Relaxed point defects in Ag2HgSiTe2Se2 (C2)

Each is one defect in a periodic cell, named by the atoms that it adds and removes. Nearby atoms may have rearranged, and its site needn't be the most stable one. Unless it was free, the lattice is the bulk crystal's, which may come from another functional.

One interstitial Al atom (Ag12AlHg6Se12Si6Te12, charge +3), relaxed in HSE06:
49
Lattice="-4.0978 9.0846 -5.4803 4.0978 9.0846 5.4803 5.1808 0 -10.8775" pbc="T T T"
Se 1.647 10.521 -14.197
Ag 2.595 6.16 -12.562
Ag 2.782 12.056 -12.401
Te 0.678 7.951 -11.731
Hg 5.178 2.771 -10.879
Al 5.173 6.296 -10.88
Hg 5.178 10.399 -10.877
Hg 5.176 15.573 -10.88
Te 3.143 4.83 -10.052
Te 2.801 10.995 -9.85
Ag 0.955 8.955 -9.179
Se 5.45 7.637 -8.921
Se -1.042 10.655 -8.89
Se 5.596 13.664 -8.849
Si 3.865 0.284 -8.12
Si 3.818 12.483 -8.069
Si 3.77 6.307 -8.029
Se 2.005 7.488 -7.33
Se 2 13.591 -7.294
Ag 0.03 5.769 -7.042
Ag 6.847 8.819 -6.895
Ag 0.072 11.829 -6.893
Te -1.885 7.8 -6.487
Te 4.811 10.797 -6.466
Te 4.808 4.784 -6.351
Hg 2.584 3.399 -5.44
Hg 2.588 9.526 -5.442
Hg 2.585 15.522 -5.439
Te 0.359 4.781 -4.527
Te 7.057 7.801 -4.396
Te 0.364 10.798 -4.416
Ag -1.671 8.825 -3.992
Ag 5.096 11.827 -3.987
Ag 5.146 5.773 -3.836
Se 3.164 7.486 -3.554
Se 3.171 13.592 -3.585
Si 1.4 6.306 -2.851
Si 1.307 0.286 -2.761
Si 1.354 12.482 -2.81
Se -0.28 7.639 -1.962
Se 6.214 10.654 -1.991
Se -0.425 13.661 -2.028
Ag 4.217 8.952 -1.708
Te 2.372 10.993 -1.032
Te 2.028 4.834 -0.824
Te 4.493 7.955 0.849
Ag 2.381 12.053 1.52
Ag 2.583 6.163 1.691
Se 3.524 10.522 3.316

One interstitial Al atom (Ag12AlHg6Se12Si6Te12, charge +2, atomic moments summing to 0.6 μB), relaxed in HSE06:
49
Lattice="-4.0978 9.0846 -5.4803 4.0978 9.0846 5.4803 5.1808 0 -10.8775" pbc="T T T"
Se 1.652 10.458 -14.133
Ag 2.628 6.112 -12.564
Ag 2.76 12.066 -12.406
Te 0.662 7.857 -11.722
Hg 5.179 2.77 -10.878
Al 5.175 6.264 -10.88
Hg 5.178 10.304 -10.878
Hg 5.177 15.617 -10.878
Te 3.132 4.858 -10.02
Te 2.812 10.992 -9.857
Ag 0.962 8.942 -9.229
Se 5.448 7.66 -8.937
Se -1.051 10.629 -8.939
Se 5.601 13.671 -8.884
Si 3.879 0.256 -8.06
Si 3.837 12.477 -8.089
Si 3.713 6.384 -8.048
Se 1.978 7.577 -7.29
Se 1.994 13.564 -7.346
Ag 0.041 5.793 -7.016
Ag 6.848 8.791 -6.904
Ag 0.046 11.818 -6.938
Te -1.881 7.819 -6.501
Te 4.856 10.837 -6.46
Te 4.785 4.831 -6.392
Hg 2.583 3.437 -5.44
Hg 2.588 9.624 -5.441
Hg 2.583 15.431 -5.44
Te 0.383 4.832 -4.488
Te 7.054 7.819 -4.38
Te 0.32 10.839 -4.423
Ag -1.674 8.8 -3.981
Ag 5.13 5.795 -3.867
Ag 5.129 11.816 -3.944
Se 3.192 7.577 -3.593
Se 3.178 13.563 -3.537
Si 1.291 0.257 -2.819
Si 1.457 6.385 -2.833
Si 1.335 12.477 -2.79
Se -0.429 13.67 -1.995
Se -0.279 7.661 -1.945
Se 6.222 10.628 -1.942
Ag 4.21 8.941 -1.653
Te 2.364 10.994 -1.023
Te 2.039 4.86 -0.859
Te 4.507 7.859 0.841
Ag 2.408 12.062 1.529
Ag 2.543 6.114 1.689
Se 3.518 10.458 3.256

One interstitial Al atom (Ag12AlHg6Se12Si6Te12, charge +1), relaxed in HSE06:
49
Lattice="-4.0978 9.0846 -5.4803 4.0978 9.0846 5.4803 5.1808 0 -10.8775" pbc="T T T"
Se 1.659 10.125 -14.226
Ag 2.499 12.023 -12.65
Ag 2.718 6.034 -12.41
Te 0.568 7.718 -11.606
Hg 4.571 3.959 -11.006
Hg 5.178 15.368 -10.855
Al 4.319 1.329 -10.704
Hg 5.111 9.394 -10.713
Te 2.931 10.979 -10.042
Te 2.317 5.533 -9.692
Ag 1.128 9.046 -9.199
Se 5.654 7.428 -8.897
Se -1.046 10.529 -8.936
Se 5.6 13.675 -8.753
Si 3.785 12.425 -8.159
Si 3.761 6.557 -7.981
Si 3.816 0.096 -7.912
Se 1.977 13.647 -7.531
Ag 6.364 9.279 -7.311
Ag 0.258 5.874 -7.204
Se 2.106 7.831 -7.111
Ag -0.124 12.09 -7.048
Te -1.886 7.624 -6.525
Te 4.686 4.813 -6.41
Te 4.643 11.057 -6.211
Hg 2.516 3.372 -5.372
Hg 2.597 15.045 -5.233
Hg 2.519 9.559 -5.066
Te 7.166 8.027 -4.611
Te 0.381 4.948 -4.542
Te 0.258 11.025 -4.509
Ag 6.484 11.891 -4.307
Ag -1.307 8.771 -4.153
Ag 5.167 5.998 -4.022
Se 3.143 13.276 -3.352
Se 3.156 7.564 -3.309
Si 1.377 0.032 -2.875
Si 1.303 6.403 -2.683
Si 1.202 12.387 -2.618
Se 6.243 10.674 -2.061
Se -0.469 7.624 -2
Se -0.597 13.619 -1.977
Ag 4.096 9.266 -1.556
Te 1.919 4.797 -0.862
Te 2.066 10.925 -0.747
Te 4.609 7.764 0.699
Ag 2.723 5.954 1.487
Ag 2.546 12.2 1.693
Se 3.647 10.322 3.27
